Relaxed structures from a DFT study of the reaction N-H* + WF6 → N-WF5* + HF (first ligand exchange) on β-Si3N4(0001) with 6.0 NH2 and 6.0 NH per nm²

They can include metastable forms and reference structures, such as a clean host or a free molecule. Learned potentials proposed many of the starting structures, and made any amorphous part.

A slab (F5H44N69Si45W), relaxed in r2SCAN+rVV10 with the first 60 atoms held:
164
Lattice="13.1581 0 0 -6.5791 11.3953 0 0 0 25" pbc="T T F"
H 10.907 0.976 6
H 6.859 1.361 6
H 1.971 1.461 6
H 4.328 4.775 6
H 0.28 5.159 6
H 8.55 5.26 6
H -2.251 8.573 6
H 6.859 8.958 6
H 1.971 9.058 6
H 4.546 1.866 6.36
H -0.657 2.727 6.36
H 9.268 3.005 6.359
H -2.033 5.664 6.36
H 5.922 6.525 6.36
H 2.69 6.803 6.359
H 4.546 9.463 6.36
H -0.657 10.323 6.36
H -3.89 10.602 6.359
N 8.772 0 7.197
Si 10.487 0.212 7.197
Si 7.731 1.378 7.197
Si 1.52 2.207 7.197
N -0.203 2.392 7.197
N 4.609 2.426 7.197
N 8.752 2.779 7.197
N 2.193 3.798 7.197
Si 3.908 4.011 7.197
Si 1.152 5.177 7.197
Si 8.099 6.006 7.197
N -1.97 6.225 7.197
N 6.376 6.19 7.197
N 2.173 6.577 7.197
N -4.386 7.597 7.197
Si -2.672 7.809 7.197
Si 7.731 8.975 7.197
Si 1.52 9.804 7.197
N -0.203 9.989 7.197
N 4.609 10.023 7.197
N -4.406 10.375 7.197
N 4.386 0 8.649
N 10.985 1.02 8.649
N 1.97 1.372 8.649
N 6.782 1.406 8.649
Si 5.059 1.591 8.649
Si -1.152 2.42 8.649
Si 9.251 3.586 8.649
N -2.193 3.798 8.649
N 4.406 4.818 8.649
N 0.203 5.205 8.649
N 8.549 5.171 8.649
Si -1.52 5.39 8.649
Si 5.427 6.218 8.649
Si 2.672 7.384 8.649
N 4.386 7.597 8.649
N -2.173 8.617 8.649
N 1.97 8.969 8.649
N 6.782 9.003 8.649
Si 5.059 9.188 8.649
Si -1.152 10.017 8.649
Si -3.908 11.183 8.649
N 8.773 -0.001 10.123
Si 10.494 0.197 10.105
Si 7.736 1.384 10.102
Si 1.506 2.207 10.107
N -0.221 2.394 10.1
N 4.615 2.411 10.095
N 8.753 2.792 10.091
N 2.191 3.8 10.121
Si 3.915 3.998 10.105
Si 1.168 5.192 10.092
Si 8.086 6.009 10.1
N -1.98 6.209 10.1
N 6.363 6.186 10.098
N 2.184 6.592 10.093
N -4.385 7.6 10.127
Si -2.672 7.806 10.099
Si 7.736 8.99 10.103
Si 1.51 9.804 10.105
N -0.218 9.986 10.093
N 4.622 10.008 10.097
N -4.394 10.387 10.098
N 0.208 5.234 11.541
Si -1.497 5.334 11.502
N 4.385 0.001 11.648
N 10.987 0.992 11.561
N 1.947 1.377 11.561
N 6.794 1.411 11.553
Si 5.076 1.591 11.562
Si -1.163 2.386 11.566
Si 9.231 3.589 11.555
N 10.956 3.782 11.645
N 4.412 4.797 11.556
N 8.562 5.187 11.554
Si 5.414 6.197 11.562
Si 2.676 7.404 11.556
N 4.395 7.594 11.647
N -2.151 8.592 11.56
N 1.957 8.973 11.555
N 6.802 9.007 11.558
Si 5.081 9.182 11.562
Si -1.152 10.019 11.557
Si -3.913 11.204 11.561
N -0.159 2.42 12.941
N 4.576 2.46 12.941
N 8.744 2.717 12.935
N 6.419 6.184 12.948
N 2.175 6.525 12.924
N -0.153 10.013 12.937
N 4.58 10.046 12.945
N -4.401 10.311 12.935
Si 10.48 0.217 13.038
Si 7.72 1.347 13.023
Si 1.536 2.209 13.035
Si 3.901 4.029 13.033
Si 1.168 5.157 12.994
Si 8.104 5.993 13.023
N -2 6.212 13.001
Si -2.705 7.896 13.029
Si 7.722 8.955 13.027
Si 1.544 9.792 13.033
N 2.195 3.795 13.125
N -4.376 7.581 13.155
N 2.195 11.385 13.169
H -2.66 5.604 13.536
H 4.187 1.834 13.646
H 9.51 2.659 13.607
H -1.157 6.181 13.62
H 2.895 6.52 13.645
H 4.187 9.412 13.641
H -0.486 10.692 13.623
H -0.57 2.923 13.723
H 6.056 6.812 13.663
H -3.721 10.377 13.687
N 10.877 1.119 14.439
N 6.725 1.267 14.426
N 0.172 5.247 14.375
N 8.778 5.184 14.378
N 6.75 8.86 14.44
N 2.092 8.971 14.441
N 2.09 1.42 14.459
N 4.277 4.915 14.454
N -2.179 8.67 14.45
H -1.204 8.928 14.51
H 6.074 2.016 14.606
H 8.538 4.224 14.568
H 6.09 9.601 14.621
H 1.709 0.512 14.682
H 11.818 1.36 14.702
H 5.235 5.067 14.725
H 1.722 8.059 14.671
H 8.967 5.704 15.223
H 7.189 0.971 15.273
H 10.307 0.968 15.258
H 2.068 2.022 15.275
H 3.684 4.717 15.251
H -2.484 8.233 15.311
H 7.233 8.584 15.284
H 2.133 9.543 15.274
F -0.957 3.384 15.956
W -0.142 5.09 16.132
F -1.873 5.865 16.075
F 1.536 4.261 16.413
F 0.557 6.78 16.573
F -0.368 4.827 18.02

A slab (F5H44N69Si45W), relaxed in r2SCAN+rVV10 with the first 60 atoms held:
164
Lattice="13.1581 0 0 -6.5791 11.3953 0 0 0 25" pbc="T T F"
H 10.907 0.976 6
H 6.859 1.361 6
H 1.971 1.461 6
H 4.328 4.775 6
H 0.28 5.159 6
H 8.55 5.26 6
H -2.251 8.573 6
H 6.859 8.958 6
H 1.971 9.058 6
H 4.546 1.866 6.36
H -0.657 2.727 6.36
H 9.269 3.005 6.359
H -2.033 5.664 6.36
H 5.922 6.525 6.36
H 2.689 6.803 6.359
H 4.546 9.463 6.36
H -0.657 10.323 6.36
H -3.89 10.602 6.359
N 8.772 0 7.197
Si 10.487 0.212 7.197
Si 7.731 1.379 7.197
Si 1.52 2.207 7.197
N -0.203 2.392 7.197
N 4.609 2.426 7.197
N 8.752 2.779 7.197
N 2.193 3.798 7.197
Si 3.908 4.011 7.197
Si 1.152 5.177 7.197
Si 8.099 6.006 7.197
N -1.97 6.225 7.197
N 6.376 6.191 7.197
N 2.173 6.577 7.197
N -4.386 7.597 7.197
Si -2.672 7.809 7.197
Si 7.731 8.975 7.197
Si 1.52 9.804 7.197
N -0.203 9.989 7.197
N 4.609 10.023 7.197
N -4.406 10.375 7.197
N 4.386 0 8.649
N 10.985 1.02 8.649
N 1.97 1.372 8.649
N 6.783 1.406 8.649
Si 5.059 1.591 8.649
Si -1.152 2.42 8.649
Si 9.251 3.586 8.649
N -2.193 3.799 8.649
N 4.406 4.818 8.649
N 0.203 5.205 8.649
N 8.549 5.171 8.649
Si -1.52 5.389 8.649
Si 5.427 6.218 8.649
Si 2.672 7.384 8.649
N 4.386 7.597 8.649
N -2.173 8.617 8.649
N 1.97 8.969 8.649
N 6.782 9.003 8.649
Si 5.059 9.188 8.649
Si -1.152 10.017 8.649
Si -3.908 11.183 8.649
N 8.774 0.001 10.121
Si 10.491 0.191 10.091
Si 7.737 1.39 10.106
Si 1.517 2.209 10.099
N -0.213 2.409 10.1
N 4.613 2.41 10.097
N 8.763 2.793 10.1
N 2.195 3.796 10.126
Si 3.918 3.999 10.103
Si 1.161 5.187 10.099
Si 8.081 6.007 10.105
N -1.959 6.217 10.091
N 6.356 6.186 10.097
N 2.176 6.59 10.098
N 8.77 7.596 10.123
Si -2.669 7.802 10.102
Si 7.735 8.984 10.105
Si 1.505 9.804 10.105
N -0.219 9.991 10.095
N 4.617 10.007 10.093
N -4.402 10.389 10.092
N 11.008 1.002 11.54
Si -1.212 2.428 11.502
N 4.387 0 11.648
N 1.937 1.365 11.56
N 6.798 1.424 11.561
Si 5.08 1.585 11.561
Si 9.227 3.612 11.565
N -2.203 3.815 11.644
N 4.4 4.799 11.559
N 0.211 5.186 11.554
N 8.524 5.182 11.561
Si -1.508 5.405 11.555
Si 5.412 6.202 11.562
Si 2.66 7.406 11.561
N 4.38 7.59 11.647
N -2.175 8.604 11.553
N 1.948 8.974 11.555
N 6.792 9.012 11.555
Si 5.075 9.175 11.556
Si -1.16 10.002 11.561
Si -3.906 11.182 11.556
N 4.55 2.454 12.935
N 8.753 2.727 12.941
N 6.411 6.205 12.946
N -2.019 6.263 12.934
N 2.145 6.542 12.948
N -0.158 10.001 12.941
N 4.564 10.048 12.924
N -4.411 10.321 12.937
Si 10.461 0.209 12.993
Si 7.724 1.364 13.035
Si 1.61 2.193 13.029
N -0.2 2.425 13
Si 3.893 4.029 13.027
Si 1.138 5.178 13.022
Si 8.107 6.008 13.037
Si -2.693 7.835 13.023
Si 7.708 8.96 13.033
Si 1.539 9.801 13.032
N 8.769 0 13.124
N 2.173 3.797 13.155
N 8.762 7.6 13.168
H -0.396 3.302 13.535
H -0.65 1.712 13.62
H -2.455 5.629 13.606
H 6.06 6.865 13.64
H 4.201 9.428 13.646
H -3.657 10.27 13.623
H -0.505 10.651 13.646
H 4.268 1.832 13.687
H 9.4 2.825 13.719
H 2.872 6.54 13.662
N 11.036 1.031 14.372
N 4.297 4.919 14.439
N 0.099 4.998 14.376
N 8.693 5.215 14.439
N -2.265 8.736 14.426
N 6.723 8.895 14.441
H 1.749 0.378 14.513
N 6.763 1.276 14.458
N 2.016 1.351 14.451
N 2.119 9.033 14.453
H 5.269 5.124 14.616
H -0.614 5.686 14.562
H -1.291 8.925 14.606
H 6.168 2.06 14.682
H 8.431 4.279 14.704
H 1.774 8.127 14.725
H 6.121 9.671 14.674
H 0.458 4.583 15.224
H 7.296 0.992 15.273
H 1.787 1.836 15.31
H 3.82 4.637 15.284
H 8.837 5.787 15.257
H -2.753 8.481 15.273
H 7.198 8.57 15.272
H 2.245 9.646 15.25
F 9.994 2.923 15.983
W 11.063 1.363 16.133
F -0.559 2.475 16.083
F 9.508 0.318 16.408
F 5.604 11.303 16.548
F 10.957 1.656 18.027
